Relaxed crystal structures

NaSrAs (P-62m), relaxed in HSE06:
{"group": "P-62m", "cell": {"a": 7.832, "c": 4.59}, "sites": [["Na", "3f", 0.2413, 0, 0], ["Sr", "3g", 0.5847, 0, 0.5], ["As", "1b", 0, 0, 0.5], ["As", "2c", "1/3", "2/3", 0]]}

Sr2NdBiO6 (P21/c), relaxed in HSE06:
{"group": "P2_1/c", "cell": {"a": 5.945, "b": 6.112, "c": 10.354, "beta": 124.76}, "sites": [["Sr", "4e", 0.2627, 0.0468, 0.7494], ["Nd", "2a", 0, 0, 0], ["Bi", "2d", 0.5, 0, 0.5], ["O", "4e", 0.1637, 0.0414, 0.2658], ["O", "4e", 0.2684, 0.6908, 0.0512], ["O", "4e", 0.372, 0.2185, 0.058]]}

Sr2TmTaO6 (P21/c), relaxed in HSE06:
{"group": "P2_1/c", "cell": {"a": 5.773, "b": 5.832, "c": 10.007, "beta": 125.08}, "sites": [["Sr", "4e", 0.2571, 0.0326, 0.7498], ["Tm", "2a", 0, 0, 0], ["Ta", "2d", 0.5, 0, 0.5], ["O", "4e", 0.188, 0.0204, 0.2634], ["O", "4e", 0.2657, 0.7016, 0.0384], ["O", "4e", 0.3417, 0.2265, 0.0413]]}
